Relaxed surfaces of AlV2O4 (Fd-3m)

Miller indices refer to the conventional cell with roughly a = 8.2 Å. A slab's termination, or an adsorbate's site, needn't be the most stable one. Unless it was free, the lattice is the bulk crystal's, which may come from another functional.

A (100) slab (6 Al, 24 O and 12 V atoms), relaxed in r2SCAN:
42
Lattice="5.8471 0 0 0.0971 5.8463 0 0 0 26.8601" pbc="T T F"
O 5.757 0.048 7.087
O 3.02 0.077 7.086
V 1.466 0.064 7.831
Al 4.389 0.066 8.189
O 4.418 1.552 9.184
O 4.449 4.433 9.193
O 1.486 1.366 9.252
V 0.11 2.983 9.271
V 2.916 2.999 9.265
O 1.519 4.615 9.258
Al 1.455 0.069 10.498
V 4.42 1.568 11.345
O 0.1 3.002 11.309
O 2.912 2.989 11.305
V 4.44 4.423 11.347
O 2.942 0.084 11.386
O 5.821 0.059 11.394
Al 1.508 2.992 12.395
V 2.924 0.069 13.423
V 5.847 0.069 13.431
O 1.484 1.551 13.426
O 4.408 1.551 13.428
O 1.535 4.434 13.427
O 4.459 4.434 13.429
Al 4.431 2.992 14.46
O 0.018 0.082 15.469
O 2.897 0.058 15.461
V 1.496 1.566 15.509
O 3.023 3.001 15.545
V 1.516 4.421 15.508
O 5.835 2.988 15.55
Al 4.378 0.068 16.357
O 4.408 1.365 17.602
V 3.032 2.981 17.583
V 5.839 2.997 17.59
O 4.441 4.614 17.597
O 1.494 1.551 17.67
O 1.525 4.431 17.662
Al 1.464 0.065 18.665
V 4.389 0.062 19.024
O 2.833 0.047 19.767
O 0.095 0.076 19.769

A (100) slab (6 Al, 24 O and 12 V atoms, net moment 0.2 μB), relaxed in r2SCAN with the first 14 atoms held:
42
Lattice="5.8471 0 0 0.0971 5.8463 0 0 0 25.8387" pbc="T T F"
Al 4.434 2.923 11.38
O 2.932 0.003 12.409
V 1.486 1.462 12.405
O 2.98 2.926 12.401
O 5.888 2.92 12.401
V 1.535 4.385 12.405
O 5.936 5.844 12.409
Al 4.385 0 13.43
O 1.483 1.454 14.459
O 4.407 1.454 14.451
V 0.049 2.923 14.455
V 2.972 2.923 14.455
O 1.537 4.393 14.459
O 4.461 4.393 14.451
Al 1.451 0.036 7.172
O 2.999 0.058 8.275
O 5.825 0.062 8.348
O 3.034 2.91 8.345
V 4.425 1.579 8.379
O 5.853 2.919 8.356
V 4.472 4.372 8.413
Al 1.528 2.907 9.279
O 1.578 4.359 10.328
V 3.058 5.836 10.319
O 4.454 1.449 10.372
O 1.537 1.461 10.353
O 4.496 4.394 10.396
V 0.172 5.82 10.38
Al 1.432 0.001 15.459
O 2.923 0.013 16.429
O 5.802 0.037 16.446
V 4.357 1.536 16.483
O 2.931 2.957 16.538
O 5.882 2.968 16.531
V 4.442 4.391 16.525
Al 1.486 2.947 17.631
V 2.921 0.013 18.398
V 5.836 0.029 18.438
O 4.394 1.296 18.433
O 1.479 1.385 18.496
O 1.532 4.501 18.501
O 4.443 4.591 18.469

A (311) slab (10 Al, 40 O and 20 V atoms, net moment 0.2 μB), relaxed in r2SCAN with the first 20 atoms held:
70
Lattice="5.8471 0 0 -2.7779 9.6805 0 0 0 26.3281" pbc="T T F"
Al 4.385 0.434 11.304
O 0.041 3.515 11.609
O 2.98 3.52 11.611
O -1.338 8.362 11.62
O 1.586 8.365 11.613
V 1.535 4.84 12.232
O 4.407 1.318 12.844
O 1.483 1.315 12.851
O 0.089 6.16 12.853
O 3.029 6.165 12.856
Al -1.316 9.246 13.161
V 0.049 2.648 13.47
V 2.972 2.648 13.47
V 1.583 7.488 13.47
Al -1.365 5.73 13.78
O 1.537 3.978 14.096
O 4.461 3.981 14.089
O 0.138 8.811 14.085
O 3.077 8.816 14.087
V 4.41 0.456 14.708
V 4.256 4.03 7.563
O 4.39 0.398 7.842
O -0.033 5.192 7.899
O 2.878 5.3 7.85
O 1.436 0.559 8.022
V -0.026 1.671 8.453
V 2.965 1.709 8.464
Al 1.565 8.535 8.522
V -1.417 6.448 8.575
Al 1.445 4.812 8.773
O 1.461 3.048 9.083
O 0.084 7.846 9.056
O 3.047 7.881 9.09
O 4.434 3.009 9.21
V -1.321 9.224 9.74
O -0.024 0.855 10.339
O 1.519 5.691 10.346
O 2.954 0.877 10.357
O -1.397 5.67 10.405
Al 4.434 3.925 10.72
V 1.47 2.198 10.987
V 0.082 7.017 10.991
V 3.025 7.009 10.99
O 0.037 1.803 15.333
O 2.972 1.787 15.338
O -1.316 6.618 15.319
O 1.592 6.629 15.386
Al 1.536 4.873 15.592
V 4.445 3.113 15.98
V 0.139 7.979 15.952
V 3.118 7.952 15.973
Al 1.502 1.401 16.265
O 3.002 4.486 16.523
O 0.093 4.49 16.551
O -1.284 9.321 16.587
O 1.657 9.285 16.565
V -1.378 5.787 17.207
O 1.504 2.333 17.735
O 4.49 2.229 17.884
O 3.11 7.133 17.909
O 0.065 7.152 17.888
Al 4.465 0.441 18.171
V 0.133 3.583 18.343
V 2.998 3.574 18.275
Al 1.579 6.457 18.375
V -1.237 8.804 18.493
O -1.29 4.724 18.843
O 1.573 4.836 18.95
O 0.239 9.648 19.027
O -2.699 9.656 19.015

A (111) slab (12 Al, 48 O and 24 V atoms, net moment 3.6 μB), relaxed in r2SCAN:
84
Lattice="5.7983 0 0 0 10.1554 0 0 0 28.8409" pbc="T T F"
V 4.349 2.384 7.346
O 2.922 3.362 8.212
O 5.775 3.362 8.212
O 4.349 0.714 8.295
Al 1.45 4.218 8.29
Al 4.349 9.149 8.333
O 0.039 8.386 8.512
O 2.86 8.386 8.512
O 1.45 5.878 8.551
O 1.45 0.871 8.671
O 4.349 5.899 8.713
V 2.959 1.672 9.591
V 5.739 1.672 9.591
V 2.903 6.715 9.625
V 5.795 6.715 9.625
V 1.45 9.257 9.619
V 4.349 4.111 9.66
O 1.45 2.552 10.716
O 0.006 4.996 10.847
O 2.893 4.996 10.847
O 1.45 7.518 10.835
O 2.941 10.105 10.782
O 5.756 10.105 10.782
O 4.349 2.445 10.9
O 4.349 7.584 10.851
Al 1.45 4.168 11.46
Al 4.349 9.258 11.478
V 1.45 0.787 11.962
V 4.349 5.843 12.056
Al 1.45 7.52 12.612
Al 4.349 2.462 12.666
O 0.011 1.613 13.209
O 2.888 1.613 13.209
O 1.45 4.117 13.214
O 0.018 6.674 13.229
O 2.881 6.674 13.229
O 1.45 9.213 13.155
O 4.349 9.245 13.242
O 4.349 4.139 13.278
V 1.45 2.427 14.42
V 0.055 4.958 14.441
V 2.844 4.958 14.441
V 4.349 7.505 14.42
V 0.055 10.051 14.4
V 2.844 10.051 14.4
O 1.45 0.737 15.626
O 4.349 0.715 15.563
O 0.011 3.241 15.632
O 2.888 3.241 15.632
O 4.349 5.764 15.599
O 0.018 8.336 15.612
O 2.881 8.336 15.612
O 1.45 5.797 15.686
Al 4.349 2.392 16.175
Al 1.45 7.489 16.229
V 4.349 9.166 16.785
V 1.45 4.067 16.879
Al 1.45 0.686 17.381
Al 4.349 5.751 17.363
O 4.349 2.409 17.941
O 4.349 7.426 17.99
O 1.45 7.492 18.005
O 0.006 10.014 17.994
O 2.893 10.014 17.994
O 1.45 2.302 18.125
O 2.941 4.904 18.059
O 5.756 4.904 18.059
V 4.349 0.743 19.181
V 2.959 3.182 19.25
V 5.739 3.182 19.25
V 1.45 5.753 19.222
V 2.903 8.294 19.216
V 5.795 8.294 19.216
O 4.349 9.111 20.128
O 1.45 3.983 20.169
O 0.039 6.624 20.328
O 2.86 6.624 20.328
O 1.45 9.132 20.29
O 4.349 4.141 20.546
Al 4.349 5.861 20.508
Al 1.45 0.636 20.551
O 2.922 1.492 20.629
O 5.775 1.492 20.629
V 4.349 2.47 21.495

A (310) slab (16 Al, 64 O and 32 V atoms, net moment 0.2 μB), relaxed in r2SCAN:
112
Lattice="8.3374 0 0 0 12.9654 0 0 0 24.9323" pbc="T T F"
O 6.176 1.373 7.179
O 6.12 7.781 7.292
V 4.135 7.991 7.58
O 4.086 9.849 7.844
V 6.46 3.051 7.905
O 8.233 3.443 7.898
O 4.447 3.419 8.001
V 6.159 9.684 8.027
O 8.17 9.862 8.092
Al 5.51 0.24 8.223
Al 6.978 6.614 8.195
O 6.291 11.685 8.506
O 2.133 5.132 8.624
V 4.065 5.083 8.622
O 6.204 5.137 8.563
O 2 11.726 8.612
V 0.074 11.642 8.667
Al 0.999 3.895 9.15
O 0.048 7.092 9.077
O 4.134 0.622 9.199
V 2.114 7.02 9.183
Al 3.054 10.417 9.163
O 8.328 0.536 9.309
O 4.231 7.04 9.3
V 2.025 0.602 9.362
O 2.058 2.578 9.786
V 4.165 2.619 9.834
O 2.1 9.061 9.837
O 6.278 2.523 9.85
V 0.016 9.022 9.859
O 6.235 9.006 9.902
Al 7.331 1.259 10.548
O 4.188 4.548 10.55
O 4.154 10.993 10.462
V 6.243 10.983 10.498
O 0.041 4.538 10.551
V 6.28 4.512 10.55
Al 5.192 7.751 10.618
O 8.336 10.969 10.557
V 0.063 6.521 11.112
O 6.305 6.485 11.145
O 2.158 6.528 11.178
O 2.081 12.936 11.222
V 4.165 12.91 11.177
O 6.258 12.927 11.169
O 0.019 1.93 11.811
V 2.098 1.947 11.751
O 4.175 1.911 11.792
Al 3.13 5.189 11.823
O 0.026 8.441 11.834
V 2.11 8.47 11.832
O 4.2 8.437 11.888
Al 1.005 11.664 11.852
V 4.189 10.419 12.441
V 0.02 3.843 12.491
O 6.268 3.843 12.477
O 2.116 3.88 12.474
O 2.1 10.419 12.455
O 6.284 10.382 12.458
O 0.031 5.825 13.045
Al 5.174 2.598 13.081
O 4.195 5.821 13.098
V 6.278 5.792 13.1
Al 7.299 9.073 13.109
O 4.187 12.332 13.122
O 0.007 12.351 13.14
V 6.267 12.315 13.182
O 6.25 1.326 13.71
O 2.089 1.335 13.764
V 8.334 1.352 13.755
V 4.232 7.74 13.821
O 6.327 7.734 13.755
O 2.136 7.777 13.788
Al 1.023 6.511 14.314
Al 3.162 0.038 14.384
V 2.074 3.279 14.435
O 4.168 3.292 14.375
O 0.019 9.714 14.383
V 2.111 9.75 14.382
O 4.21 9.724 14.382
O 8.322 3.269 14.471
O 2.066 5.256 15.03
V 4.185 5.24 15.073
O 6.269 5.201 15.095
V 8.334 11.643 15.098
O 2.11 11.739 15.082
O 6.227 11.684 15.147
V 6.193 0.695 15.57
O 4.159 0.761 15.624
O 0.062 7.222 15.633
O 8.303 0.675 15.733
V 6.282 7.242 15.749
Al 7.223 3.845 15.769
Al 5.168 10.367 15.783
O 4.216 7.17 15.855
O 6.169 2.536 16.321
V 4.243 2.62 16.266
O 6.301 9.13 16.308
V 8.234 9.179 16.31
O 2.122 2.577 16.426
O 2.035 9.125 16.369
Al 1.342 1.056 16.71
Al 2.81 7.648 16.737
O 4.001 4.4 16.84
V 1.991 4.578 16.905
O 0.278 10.843 16.931
O 4.064 10.819 17.035
V 2.291 11.211 17.027
O 8.255 4.413 17.088
V 8.303 6.271 17.353
O 1.951 6.481 17.64
O 2.008 12.889 17.754

A (311) slab (20 Al, 80 O and 40 V atoms, net moment 1 μB), relaxed in r2SCAN:
140
Lattice="10.0712 0 0 3.2255 11.2405 0 0 0 26.9404" pbc="T T F"
V 5.838 5.828 7.648
O 5.97 1.289 7.926
O 6.593 4.126 7.865
O 7.373 6.911 7.85
O 2.342 6.96 7.893
O 8.403 9.658 7.893
O 0.865 1.267 7.965
O 3.411 9.653 7.984
O 1.767 4.124 8.09
V 3.225 5.24 8.446
Al 9.388 1.68 8.538
V 4.039 7.899 8.471
V 9.6 10.862 8.457
V 8.227 5.146 8.554
Al 10.957 7.474 8.577
V 2.444 2.286 8.655
Al 7.456 8.453 8.73
V 4.857 10.751 8.692
Al 5.83 2.8 8.777
O 9.146 3.323 9.015
O 4.136 3.357 9.029
O 8.313 0.443 9.071
O 9.919 6.2 9.099
O 5.774 8.945 9.08
O 10.773 9.096 9.14
O 3.247 0.514 9.167
O 4.891 6.156 9.284
V 10.788 4.377 9.726
V 12.548 9.972 9.716
O 2.43 5.394 10.326
O 8.265 8.181 10.323
O 1.573 2.595 10.411
O 6.665 2.608 10.373
O 7.455 5.428 10.405
O 3.282 8.139 10.354
O 9.053 10.985 10.358
O 4.04 11.056 10.462
Al 4.14 0.249 10.641
Al 5.797 5.914 10.783
V 3.316 3.589 10.943
V 8.364 3.641 10.946
V 7.503 0.769 10.98
V 9.128 6.427 11.024
V 4.933 9.217 10.975
V 9.892 9.204 11.034
Al 2.456 6.884 11.299
Al 0.812 1.325 11.404
O 4.154 1.776 11.555
O 9.191 1.811 11.586
O 4.966 4.607 11.622
O 10.029 4.64 11.625
O 10.852 7.41 11.555
O 6.607 10.213 11.614
O 11.611 10.194 11.573
O 5.799 7.439 11.677
V 5.791 2.793 12.229
V 7.526 8.43 12.197
O 2.473 3.849 12.819
O 7.492 3.82 12.814
O 3.269 6.62 12.833
O 4.077 9.43 12.838
O 1.676 1.048 12.905
O 6.697 1.015 12.861
O 8.305 6.608 12.878
O 9.13 9.476 12.904
Al 12.464 9.93 13.115
Al 10.878 4.369 13.162
V 3.39 2.06 13.421
V 9.99 7.649 13.443
V 8.371 2.037 13.497
V 4.145 4.843 13.47
V 4.899 7.626 13.519
V 5.757 10.463 13.47
Al 7.483 5.317 13.779
Al 9.122 10.997 13.825
O 9.23 0.21 14.036
O 6.614 8.638 14.035
O 4.212 0.256 14.102
O 5.02 3.067 14.107
O 10.055 3.078 14.062
O 5.817 5.838 14.121
O 10.868 5.867 14.126
O 11.664 8.671 14.079
V 0.763 1.257 14.743
V 2.499 6.893 14.712
O 2.49 2.247 15.264
O 8.331 5.046 15.316
O 3.323 5.079 15.319
O 4.908 10.714 15.326
O 7.508 2.276 15.385
O 4.136 7.91 15.386
O 9.169 7.875 15.355
O 9.975 10.733 15.367
Al 7.477 8.361 15.537
Al 5.833 2.803 15.641
V 8.469 0.482 15.907
V 9.233 3.259 15.917
V 3.356 0.469 15.965
V 9.996 6.046 15.995
V 4.973 6.097 15.997
V 10.858 8.917 15.96
Al 2.492 3.772 16.158
Al 4.149 9.437 16.3
O 10.905 4.259 16.536
O 6.716 7.091 16.529
O 7.475 9.871 16.478
O 5.008 1.548 16.586
O 10.095 1.505 16.617
O 5.859 4.292 16.615
O 11.695 7.078 16.568
O 12.533 9.941 16.582
V 7.573 5.31 17.214
V 9.038 10.955 17.225
O 3.398 3.53 17.657
O 7.587 0.59 17.8
O 8.442 3.486 17.842
O 5.042 9.172 17.773
O 2.515 0.741 17.861
O 4.154 6.329 17.911
O 9.215 6.364 17.925
O 10.047 9.244 17.869
Al 0.833 1.233 18.21
Al 2.46 6.886 18.163
V 6.657 10.176 18.249
V 5.845 7.4 18.285
Al 7.403 2.213 18.363
V 10.134 4.541 18.387
Al 8.972 8.007 18.403
V 4.251 1.787 18.469
V 5.064 4.447 18.494
V 11.986 10.065 18.483
O 6.522 5.563 18.85
O 4.878 0.033 18.957
O 9.958 0.028 19.047
O 5.947 2.726 19.048
O 7.424 8.42 18.975
O 12.391 8.397 19.014
O 0.917 2.775 19.09
O 1.697 5.561 19.075
V 2.451 3.859 19.293
